Relaxed structures from a DFT study of these cases:
- an O vacancy with 2 N in place of 2 O beside it near the interface of amorphous Al2O3 on amorphous InGaZnO4
- an O vacancy near the interface of amorphous Al2O3 on amorphous InGaZnO4

They can include metastable forms and reference structures, such as a clean host or a free molecule. Learned potentials proposed many of the starting structures, and made any amorphous part.

A periodic cell (Al52Ga20In20N2O155Zn20, charge +2, net moment 2 μB), relaxed in HSE06:
269
Lattice="11 0 0 0 11 0 0 0 25.6374" pbc="T T T"
O 7.545 9.485 0.193
O 0.236 9.915 0.182
Ga 8.291 3.757 0.282
In 2.56 3.966 0.485
O 5.664 7.216 0.634
Zn 6.938 0.266 0.651
Zn 3.55 0.56 0.66
Ga 5.668 5.327 1.046
In 9.374 9.079 1.004
O 5.821 3.255 1.141
O 8.957 5.326 1.059
In 10.926 6.136 1.127
In 3.549 7.513 1.058
O 1.368 7.721 1.113
O 3.817 5.403 1.292
O 3.083 2.208 1.649
O 9.083 2.679 1.587
Zn 10.989 2.903 1.593
O 0.386 0.965 1.69
O 3.28 9.892 1.666
Zn 1.405 9.657 1.778
O 0.917 4.497 2.147
O 5.805 0.312 2.334
O 8.74 10.607 2.395
Ga 5.743 2.14 2.522
O 9.607 7.542 2.482
O 6.35 5.6 2.837
Zn 8.399 5.81 2.898
Ga 10.307 0.319 3.003
O 4.253 7.716 3.068
Ga 2.843 2.047 3.434
O 0.327 9.729 3.432
Zn 8.84 2.894 3.481
In 4.185 9.888 3.521
O 1.003 6.691 3.726
O 7.111 2.143 3.776
O 4.589 2.709 3.875
Zn 4.969 4.712 3.95
Ga 10.678 7.964 3.917
Ga 1.301 4.85 3.965
In 7.321 10.915 4.037
O 1.54 2.984 4.244
O 9.31 4.58 4.226
Zn 2.828 7.098 4.209
In 5.978 7.361 4.278
O 2.898 0.452 4.39
O 10.033 1.443 4.427
O 5.939 9.431 4.456
O 3.18 5.167 4.569
O 7.856 6.921 4.976
Zn 1.437 10.114 5.007
O 2.878 8.848 5.067
Ga 5.891 2.483 5.407
O 8.646 9.98 5.391
O 6.218 4.315 5.505
Zn 0.208 2.845 5.66
O 10.595 8.1 5.714
O 6.776 0.957 5.91
O 0.877 4.846 5.924
In 8.265 5.04 5.922
O 5.023 6.879 6.124
In 9.664 0.455 6.35
Zn 3.032 0.949 6.42
In 2.838 4.084 6.418
O 4.35 2.399 6.527
In 8.617 8.199 6.526
O 0.612 10.655 6.645
Zn 0.296 6.525 6.678
In 3.742 8.295 6.868
O 1.708 2.355 7.018
O 9.923 2.432 7.086
O 4.219 10.487 7.155
Zn 5.679 5.417 7.344
O 9.394 6.314 7.315
O 1.699 7.69 7.581
In 6.447 10.825 7.573
O 7.537 4.367 7.787
O 7.066 8.836 7.814
Ga 0.761 9.286 7.863
O 4.08 4.488 8.011
O 8.518 0.343 8.139
In 8.223 2.499 8.479
Ga 4.577 2.691 8.455
O 6.216 1.779 8.584
In 0.462 2.627 8.712
O 10.177 9.017 8.795
O 4.087 8.412 8.912
Zn 8.727 5.455 8.974
Ga 3.81 10.461 8.977
O 1.996 9.908 9.124
O 3.493 1.342 9.337
O 6.018 6.152 9.251
O 9.684 3.697 9.541
In 6.076 8.179 9.521
Zn 2.39 7.786 9.707
O 5.566 10.319 9.813
O 1.802 3.701 9.854
O 0.08 1.009 9.966
In 9.415 10.829 9.97
O 4.816 3.361 10.301
Ga 10.139 7.846 10.283
Ga 4.951 5.183 10.408
O 8.63 6.81 10.357
Zn 6.247 1.306 10.516
O 0.749 7.008 10.481
O 8.212 1.502 10.582
Zn 1.636 0.019 10.658
O 3.414 6.321 10.763
Ga 3.08 2.736 10.873
In 1.525 5.221 11.294
O 9.81 9.339 11.434
In 9.456 2.968 11.526
O 2.751 9.609 11.677
Zn 4.587 10.231 11.768
O 2.239 1.413 11.858
Zn 7.695 6.151 11.986
O 5.383 0.919 12.14
O 5.708 5.785 12.054
O 5.512 8.483 12.073
O 3.02 4.047 12.274
O 10.948 4.278 12.274
Ga 4.327 6.982 12.273
O 8.102 4.295 12.419
O 10.148 1.472 12.93
Ga 0.974 1.342 13.151
O 8.159 7.754 13.23
Ga 9.697 8.87 13.229
Ga 2.12 9.119 13.334
O 3.135 7.46 13.506
O 0.413 8.181 13.61
Ga 6.534 8.511 13.654
Ga 6.08 1.187 13.795
Zn 3.333 3.223 13.911
Al 0.159 4.161 13.998
O 1.304 10.77 13.992
Al 8.003 3.973 14.114
O 7.596 2.211 14.22
O 1.195 2.75 14.328
N 6.597 10.351 14.273
O 1.107 5.534 14.452
O 9.344 9.968 14.662
N 4.785 2.14 14.764
O 9.61 3.921 14.847
In 9.364 1.118 14.871
O 7.341 5.452 14.937
Al 0.569 7.108 15.019
O 3.108 9.366 15.034
O 5.622 7.643 15.134
Al 3.61 7.626 15.295
O 3.984 5.821 15.393
Al 5.694 5.704 15.694
Al 1.933 10.52 15.678
O 9.992 7.372 15.825
O 2.922 3.584 15.916
Al 2.287 5.272 16.023
Al 7.116 10.102 16.016
Al 8.385 6.562 16.128
O 1.972 7.156 16.09
Al 1.321 2.606 16.215
O 2.26 1.115 16.287
O 7.864 8.464 16.335
Al 9.725 9.173 16.337
O 10.548 1.953 16.38
O 0.442 9.765 16.388
Al 4.454 2.89 16.456
O 8.36 0.11 16.624
O 5.708 4.129 16.64
O 0.601 4.29 16.584
Al 9.846 3.635 16.739
O 5.599 9.811 16.822
O 8.845 5.142 17.138
Al 6.09 8.055 17.051
O 8.022 2.786 17.212
O 6.682 6.368 17.211
O 4.15 7.821 17.337
Al 7.232 4.318 17.56
O 2.699 10.244 17.646
O 2.553 5.335 17.829
O 4.306 1.958 17.906
Al 4.215 9.521 17.871
Al 7.965 1.218 17.959
Al 0.967 9.663 18.087
Al 2.62 1.113 18.177
O 1.505 2.57 18.163
Al 2.724 7.012 18.23
O 10.071 9.159 18.417
Al 1.131 4.409 18.476
O 10.202 3.502 18.58
O 1.339 8.052 18.611
O 6.5 0.545 18.665
O 0.054 5.794 18.831
O 6.604 8.406 18.758
O 0.835 0.23 18.905
Al 10.897 1.877 18.885
O 9.344 0.945 18.986
Al 9.425 5.071 19.215
Al 7.179 6.759 19.217
Al 10.664 7.464 19.244
O 7.385 4.8 19.269
O 8.906 6.869 19.276
Al 5.129 1.534 19.475
O 4.526 9.45 19.635
Al 9.486 10.332 19.678
Al 6.358 9.96 19.832
O 3.366 0.926 19.867
O 3.454 6.83 19.868
O 1.84 4.31 20.259
O 5.983 2.833 20.436
O 5.912 6.396 20.396
O 7.992 10.112 20.486
O 0.474 1.925 20.586
Al 4.814 7.801 20.717
Al 0.958 0.197 20.803
Al 6.088 4.637 20.811
O 5.579 0.395 20.889
O 9.719 4.762 20.937
O 2.079 9.8 20.865
Al 2.922 5.539 20.952
O 0.053 7.519 20.967
Al 3.756 10.528 20.968
O 10.442 10.336 21.104
O 6.164 8.825 21.446
Al 1.337 3.112 21.459
O 4.316 4.594 21.594
Al 1.64 8.195 21.744
Al 6.583 1.7 21.825
Al 0.027 5.825 21.79
O 3.598 8.261 21.993
O 1.805 6.329 22.072
Al 7.57 9.635 22.142
O 8.244 2.374 22.236
O 7.152 4.873 22.295
Al 8.843 4.236 22.39
O 2.667 2.481 22.496
O 0.985 0.415 22.602
O 0.449 4.064 22.608
O 3.86 10.984 22.758
Al 4.109 3.413 22.909
Al 10.581 10.22 22.905
O 6.979 0.132 22.998
O 9.028 9.091 23.002
O 5.585 2.45 23.11
O 9.755 5.963 23.072
Al 2.453 0.885 23.322
O 0.73 8.818 23.259
O 4.998 6.455 23.603
Al 4.123 7.927 23.62
Al 6.55 5.779 23.703
Al 5.342 10.856 23.731
Al 8.692 1.752 23.849
Al 9.251 7.472 23.758
O 9.961 0.547 24.177
O 9.313 3.564 24.173
O 7.551 7.182 24.176
O 5.34 9.148 24.221
Al 0.098 3.96 24.297
O 4.031 3.498 24.674
O 2.82 8.082 24.768
O 2.142 0.553 24.978
Al 5.699 2.682 24.997
Al 1.023 8.386 24.992
O 6.675 4.632 25.084
O 5.197 0.838 25.214
O 7.492 1.994 25.156
O 0.991 5.16 25.196
O 10.243 7.66 25.218
Al 6.523 8.237 25.175
O 0.576 2.591 25.298
Al 0.42 0.758 25.46

A periodic cell (Al52Ga20In20N2O155Zn20, charge +1, net moment 1 μB), relaxed in HSE06:
269
Lattice="11 0 0 0 11 0 0 0 25.6374" pbc="T T T"
O 7.54 9.479 0.186
O 0.236 9.909 0.176
Ga 8.287 3.745 0.277
In 2.553 3.957 0.477
Zn 6.925 0.255 0.649
O 5.664 7.211 0.64
Zn 3.55 0.552 0.663
Ga 5.661 5.319 1.044
In 9.37 9.077 0.995
O 5.811 3.246 1.139
O 8.949 5.316 1.051
In 10.916 6.129 1.117
In 3.547 7.508 1.061
O 1.362 7.714 1.106
O 3.809 5.396 1.278
O 3.069 2.201 1.646
O 9.076 2.674 1.589
Zn 10.984 2.895 1.594
O 0.375 0.956 1.685
O 3.279 9.884 1.67
Zn 1.404 9.649 1.775
O 0.908 4.495 2.137
O 5.804 0.311 2.326
O 8.74 10.591 2.401
Ga 5.747 2.136 2.525
O 9.595 7.53 2.464
O 6.34 5.587 2.835
Zn 8.38 5.799 2.891
Ga 10.306 0.308 3.008
O 4.239 7.699 3.072
Ga 2.834 2.038 3.434
O 0.328 9.719 3.428
Zn 8.837 2.886 3.487
In 4.169 9.877 3.538
O 1 6.69 3.716
O 7.109 2.134 3.784
O 4.582 2.699 3.87
Ga 10.664 7.952 3.898
Zn 4.967 4.7 3.955
Ga 1.298 4.847 3.956
In 7.316 10.911 4.046
O 1.524 2.979 4.228
O 9.29 4.581 4.223
Zn 2.82 7.097 4.234
In 5.95 7.353 4.302
O 2.88 0.444 4.389
O 10.027 1.433 4.429
O 5.941 9.42 4.43
O 3.174 5.16 4.562
O 7.827 6.917 4.99
Zn 1.426 10.076 5.025
O 2.893 8.845 5.076
Ga 5.866 2.473 5.417
O 8.628 9.993 5.418
O 6.208 4.302 5.507
Zn 0.194 2.847 5.653
O 10.551 8.094 5.681
O 6.72 0.931 5.907
O 0.865 4.846 5.906
In 8.251 5.038 5.928
O 4.994 6.885 6.151
In 9.672 0.452 6.372
Zn 3.007 0.94 6.427
In 2.824 4.089 6.416
O 4.319 2.398 6.524
In 8.596 8.199 6.539
Zn 0.286 6.537 6.655
O 0.613 10.645 6.656
In 3.687 8.268 6.932
O 1.683 2.363 7.012
O 9.898 2.446 7.074
O 4.189 10.478 7.159
O 9.39 6.314 7.309
Zn 5.672 5.441 7.379
O 1.669 7.71 7.499
In 6.44 10.822 7.599
O 7.522 4.388 7.798
O 7.056 8.827 7.845
Ga 0.766 9.274 7.888
O 4.068 4.496 7.997
O 8.507 0.352 8.147
In 8.212 2.514 8.49
Ga 4.569 2.71 8.451
O 6.207 1.802 8.573
In 0.45 2.666 8.709
O 10.174 9.024 8.802
Zn 8.724 5.476 8.98
O 4.066 8.445 8.975
Ga 3.817 10.489 8.982
O 1.988 9.936 9.14
O 3.48 1.362 9.331
O 6.011 6.169 9.276
O 9.685 3.718 9.534
In 6.061 8.199 9.581
O 5.582 10.364 9.793
O 0.047 1.035 9.933
O 1.812 3.709 9.854
In 9.391 10.843 9.99
Zn 2.466 8.021 10.086
O 4.82 3.377 10.293
Ga 10.164 7.863 10.3
O 8.663 6.819 10.365
Zn 6.228 1.35 10.535
Ga 4.973 5.192 10.452
O 0.792 7.066 10.529
Zn 1.608 0.074 10.626
O 8.196 1.535 10.575
O 3.451 6.339 10.834
Ga 3.088 2.733 10.881
In 1.558 5.242 11.289
O 9.843 9.364 11.441
In 9.468 2.987 11.528
O 2.761 9.54 11.646
O 2.213 1.405 11.845
Zn 4.614 10.237 11.79
Zn 7.74 6.187 12.024
O 5.553 8.474 11.999
O 5.288 0.977 12.119
O 5.754 5.76 12.092
O 3.033 4.033 12.274
O 10.976 4.297 12.262
Ga 4.403 6.966 12.341
O 8.133 4.323 12.41
O 10.143 1.475 12.904
Ga 0.96 1.337 13.16
O 8.182 7.771 13.225
Ga 9.721 8.876 13.24
Ga 2.137 9.1 13.348
O 3.182 7.469 13.526
O 0.447 8.155 13.605
Ga 6.582 8.65 13.624
Ga 6.066 1.11 13.796
Zn 3.362 3.202 13.906
Al 0.172 4.172 13.99
O 1.347 10.763 13.97
Al 8.006 3.985 14.103
O 7.572 2.25 14.202
N 6.688 10.403 14.184
O 1.205 2.754 14.312
O 1.133 5.534 14.461
O 9.513 9.965 14.677
In 9.27 1.077 14.821
N 4.809 2.15 14.758
O 9.62 3.962 14.831
O 7.353 5.461 14.941
Al 0.588 7.107 15.037
O 5.637 7.644 15.135
O 3.1 9.354 15.056
Al 3.648 7.631 15.321
O 3.996 5.813 15.394
Al 5.71 5.732 15.693
Al 1.924 10.511 15.675
O 10.012 7.366 15.84
O 2.922 3.569 15.918
Al 7.061 10.133 15.901
Al 2.307 5.259 16.017
Al 8.399 6.568 16.118
O 1.991 7.144 16.114
Al 1.307 2.591 16.197
O 2.249 1.103 16.286
O 10.524 1.943 16.318
O 7.874 8.477 16.299
Al 9.726 9.187 16.328
Al 4.471 2.9 16.443
O 0.467 9.745 16.414
O 8.335 0.077 16.604
O 5.71 4.152 16.649
O 0.6 4.275 16.582
Al 9.841 3.617 16.711
O 5.613 9.819 16.845
Al 6.139 8.085 17.031
O 8.85 5.133 17.139
O 8.018 2.774 17.203
O 6.705 6.385 17.225
O 4.158 7.817 17.334
Al 7.238 4.309 17.55
O 2.713 10.25 17.676
O 2.557 5.317 17.829
Al 7.964 1.193 17.927
O 4.311 1.967 17.898
Al 4.227 9.512 17.865
Al 0.983 9.655 18.103
Al 2.632 1.114 18.164
O 1.494 2.551 18.158
Al 2.722 7.005 18.203
O 10.077 9.146 18.432
Al 1.127 4.396 18.458
O 10.199 3.488 18.568
O 1.345 8.042 18.627
O 6.504 0.554 18.678
O 0.059 5.783 18.836
O 6.621 8.412 18.761
O 0.825 0.217 18.921
Al 10.894 1.866 18.886
O 9.342 0.932 18.968
Al 9.425 5.059 19.195
Al 7.178 6.753 19.188
Al 10.661 7.458 19.237
O 7.382 4.786 19.264
O 8.907 6.854 19.273
Al 5.133 1.537 19.465
O 4.532 9.447 19.637
Al 9.489 10.326 19.674
Al 6.366 9.961 19.818
O 3.37 0.935 19.864
O 3.458 6.825 19.852
O 1.844 4.295 20.25
O 5.977 2.834 20.439
O 5.919 6.397 20.386
O 7.994 10.117 20.489
O 0.464 1.919 20.592
Al 4.816 7.801 20.701
Al 0.954 0.191 20.804
Al 6.094 4.639 20.795
O 5.577 0.395 20.893
O 9.716 4.751 20.926
Al 2.923 5.534 20.931
O 2.084 9.8 20.872
O 0.044 7.516 20.966
Al 3.761 10.536 20.956
O 10.437 10.334 21.109
Al 1.338 3.106 21.452
O 6.162 8.823 21.453
O 4.316 4.597 21.591
Al 1.641 8.185 21.733
Al 6.577 1.7 21.817
Al 0.022 5.818 21.772
O 3.596 8.236 21.989
O 1.8 6.317 22.054
Al 7.569 9.632 22.137
O 8.24 2.367 22.23
O 7.151 4.867 22.29
Al 8.841 4.227 22.379
O 2.667 2.475 22.492
O 0.982 0.409 22.608
O 0.445 4.054 22.602
O 3.859 10.976 22.756
Al 4.108 3.411 22.899
Al 10.579 10.211 22.904
O 6.984 0.13 23.003
O 9.024 9.083 23.002
O 5.583 2.446 23.109
O 9.754 5.954 23.064
Al 2.453 0.878 23.32
O 0.73 8.808 23.255
O 4.999 6.447 23.621
Al 4.122 7.917 23.614
Al 6.55 5.768 23.699
Al 9.25 7.463 23.749
Al 5.342 10.848 23.724
Al 8.679 1.737 23.841
O 9.955 0.538 24.177
O 9.308 3.554 24.168
O 7.552 7.17 24.177
O 5.337 9.14 24.22
Al 0.092 3.952 24.289
O 4.025 3.491 24.667
O 2.82 8.076 24.768
O 2.142 0.55 24.978
Al 5.693 2.676 24.994
Al 1.023 8.378 24.986
O 6.67 4.62 25.081
O 5.191 0.83 25.208
O 7.487 1.987 25.155
O 0.984 5.153 25.187
O 10.24 7.654 25.211
Al 6.519 8.225 25.171
O 0.572 2.586 25.296
Al 0.418 0.752 25.455

A periodic cell (Al52Ga20In20N2O155Zn20), relaxed in HSE06:
269
Lattice="11 0 0 0 11 0 0 0 25.6374" pbc="T T T"
O 7.601 9.491 0.237
O 0.27 9.922 0.237
Ga 8.28 3.752 0.289
Zn 6.863 0.256 0.522
In 2.581 3.931 0.489
Zn 3.62 0.519 0.621
O 5.686 7.215 0.635
O 8.973 5.329 1.033
Ga 5.679 5.308 1.053
In 10.956 6.126 1.11
In 3.546 7.507 1.097
O 1.378 7.712 1.105
In 9.424 9.082 1.103
O 5.89 3.216 1.152
O 3.831 5.392 1.267
O 3.366 9.754 1.495
O 3.076 2.185 1.58
O 9.037 2.655 1.571
O 0.402 0.94 1.729
Zn 10.948 2.859 1.651
Zn 1.504 9.652 1.825
O 5.618 0.309 2.051
O 0.887 4.459 2.18
Ga 5.816 2.051 2.528
O 9.767 7.486 2.49
O 8.903 10.409 2.7
O 6.367 5.546 2.829
Zn 8.477 5.773 2.901
Ga 10.471 0.244 3.149
O 4.3 7.743 3.11
In 4.446 9.91 3.312
Ga 2.893 1.946 3.378
Zn 8.785 2.76 3.487
O 0.555 9.695 3.544
O 7.117 1.844 3.836
O 1.233 6.705 3.751
O 4.628 2.603 3.853
Ga 10.875 7.925 3.918
O 3.005 0.249 4.027
Zn 5.007 4.633 4.007
Ga 1.373 4.826 3.951
In 6.103 7.339 4.139
O 9.187 4.473 4.197
O 1.707 2.917 4.322
O 10.055 1.482 4.394
O 6.175 9.433 4.364
Zn 3.006 7.104 4.507
In 7.668 10.891 4.504
O 3.223 5.126 4.593
O 7.971 6.923 4.866
Zn 1.814 10.096 5.074
O 3.21 8.801 5.376
Ga 5.73 2.269 5.486
O 6.178 4.073 5.48
Zn 0.07 2.651 5.609
O 10.657 8.009 5.693
O 0.735 4.706 5.786
In 8.124 4.996 5.852
O 5.263 6.713 6.01
O 8.928 10.133 5.951
O 6.648 0.844 6.173
In 2.717 3.859 6.27
O 4.136 2.188 6.549
Zn 0.195 6.352 6.606
In 8.685 8.159 6.551
O 1.084 10.558 6.834
In 4.609 8.46 6.873
O 1.432 2.385 7.106
O 9.739 2.281 7.199
O 9.292 6.228 7.239
Zn 2.783 0.802 7.28
In 10.002 0.146 7.403
Zn 5.602 5.32 7.419
O 1.632 7.279 7.598
O 6.809 8.703 7.632
O 7.404 4.35 7.726
O 4.237 10.397 7.741
Ga 1.043 8.98 7.85
O 3.919 4.461 7.887
In 6.376 10.83 7.999
Ga 4.408 2.745 8.429
In 8.064 2.502 8.502
O 10.278 8.993 8.463
O 8.341 0.268 8.729
O 6.038 1.881 8.731
In 0.214 2.961 8.723
Zn 8.49 5.524 8.924
O 4.254 7.907 8.891
O 3.121 1.609 9.188
Zn 2.395 6.973 9.303
O 10.874 0.938 9.412
O 6.015 5.858 9.447
O 2.029 9.607 9.35
O 9.439 3.871 9.565
In 6.449 7.912 9.643
Ga 3.898 9.609 9.561
Zn 1.652 0.382 9.894
O 1.554 3.928 9.936
O 8.422 7.134 9.988
Ga 10.06 7.967 10.039
O 5.728 10.016 9.99
O 4.611 3.38 10.39
O 0.524 6.931 10.431
Ga 4.828 5.176 10.637
In 9.333 0.265 10.701
Zn 5.983 1.843 10.69
O 7.976 1.88 10.765
Ga 2.813 2.846 10.841
O 3.249 6.265 10.861
O 9.602 9.28 11.377
O 2.092 1.279 11.517
In 8.971 3.446 11.619
In 1.255 5.291 11.579
O 3.554 9.237 11.591
O 6.019 8.005 11.822
Zn 5.601 10.036 12.046
Ga 4.264 7.323 12.131
O 5.343 0.985 12.186
O 10.768 3.904 12.313
O 2.728 3.889 12.4
O 5.145 5.634 12.45
O 7.547 4.55 12.529
O 10.221 0.931 12.575
Zn 7.122 6.471 12.611
Ga 1.01 1.256 12.91
Ga 2.257 9.162 12.94
Ga 9.734 8.652 13.122
O 0.579 8.347 13.37
Zn 4.251 4.103 13.515
O 8.722 7.15 13.59
O 3.233 7.681 13.6
O 0.861 5.672 13.688
Ga 6.161 1.405 13.772
O 7.955 2.197 13.778
O 1.729 10.74 13.783
Al 0.059 4.153 14.06
N 6.358 10.479 14.095
Al 7.316 3.871 14.165
O 0.693 2.443 14.281
O 9.447 9.921 14.491
N 5.573 3.034 14.568
Al 0.68 7.102 14.631
In 9.625 1.29 14.65
O 9.385 4.324 14.786
O 7.119 5.496 15.016
Al 7.817 10.139 15.148
Al 8.852 6.109 15.229
Ga 5.118 9.693 15.164
O 3.331 9.419 15.311
O 4.032 5.777 15.39
Al 3.567 7.541 15.435
O 5.534 7.806 15.458
Al 1.966 10.518 15.546
O 10.216 7.301 15.643
O 2.972 3.511 15.748
O 1.91 6.943 15.823
Al 1.346 2.622 16.041
O 0.633 4.36 15.971
Al 5.686 5.975 15.999
O 8.204 0.522 16.105
Al 2.38 5.171 16.06
O 2.223 1.094 16.172
Al 4.664 3.15 16.232
O 8.072 8.801 16.276
O 0.538 9.727 16.281
O 10.522 2.086 16.447
Al 9.901 8.913 16.363
Al 9.78 3.778 16.669
O 5.633 4.426 16.99
O 8.913 5.351 17.021
O 5.496 9.831 16.976
O 8.027 3.023 17.123
Al 6.566 8.349 17.08
O 6.669 6.59 17.443
O 3.818 7.746 17.394
Al 7.305 4.609 17.547
Al 7.932 1.335 17.639
O 4.446 2.042 17.619
O 2.716 10.359 17.737
O 2.454 5.28 17.837
Al 4.104 9.372 17.945
Al 2.817 1.25 17.952
O 1.554 2.634 18.008
Al 1.025 9.719 18.024
O 10.092 9.158 18.306
Al 2.63 6.931 18.4
O 10.339 3.652 18.466
O 6.577 0.67 18.555
Al 10.886 1.895 18.629
O 1.333 8.103 18.587
O 9.29 1.012 18.717
Al 1.145 4.38 18.678
O 6.841 8.624 18.807
O 0.643 0.203 18.855
O 0.141 5.861 18.887
Al 9.47 5.179 19.244
Al 7.253 6.898 19.205
Al 5.237 1.67 19.284
O 7.548 4.907 19.294
Al 10.702 7.54 19.287
O 8.988 6.962 19.41
Al 9.532 10.46 19.54
O 3.481 1.076 19.665
O 4.572 9.446 19.663
Al 6.432 10.119 19.764
O 3.424 6.823 19.97
O 6.039 2.939 20.348
O 1.881 4.32 20.35
O 0.489 1.998 20.401
O 5.952 6.495 20.361
O 8.053 10.308 20.455
Al 0.929 0.258 20.701
O 5.612 0.506 20.776
Al 6.165 4.728 20.773
Al 4.858 7.881 20.773
O 2.142 9.928 20.815
Al 3.806 10.706 20.829
O 9.825 4.778 20.935
O 0.175 7.574 20.992
O 10.445 10.364 21.033
Al 2.956 5.554 21.088
Al 1.304 3.064 21.479
O 6.22 8.918 21.453
O 4.383 4.635 21.613
Al 6.625 1.783 21.741
Al 0.08 5.867 21.827
Al 1.718 8.271 21.778
O 3.606 8.273 22.031
Al 7.649 9.716 22.073
O 8.296 2.42 22.194
O 1.825 6.333 22.185
O 7.218 4.933 22.271
Al 8.906 4.27 22.383
O 0.97 0.553 22.495
O 2.704 2.494 22.46
O 3.892 0.032 22.646
O 0.435 4.014 22.642
Al 10.606 10.282 22.849
O 7.014 0.187 22.934
Al 4.149 3.422 22.886
O 5.646 2.514 23.044
O 9.069 9.12 22.956
O 9.778 6.011 23.057
Al 2.465 0.882 23.267
O 0.801 8.943 23.261
O 5.048 6.488 23.569
Al 5.369 10.857 23.621
Al 6.591 5.799 23.7
Al 4.147 7.938 23.654
Al 8.705 1.76 23.812
Al 9.267 7.517 23.758
O 9.988 0.554 24.141
O 9.317 3.578 24.175
O 7.581 7.204 24.195
O 5.37 9.177 24.226
Al 0.104 3.911 24.335
O 4.061 3.505 24.648
O 2.822 8.047 24.761
O 2.155 0.529 24.919
Al 5.724 2.692 24.963
Al 1.046 8.425 25.005
O 5.185 0.868 25.065
O 7.499 1.982 25.107
O 6.676 4.629 25.068
O 1.011 5.114 25.208
O 10.274 7.699 25.199
Al 6.554 8.258 25.196
O 0.565 2.556 25.341
Al 0.457 0.738 25.498
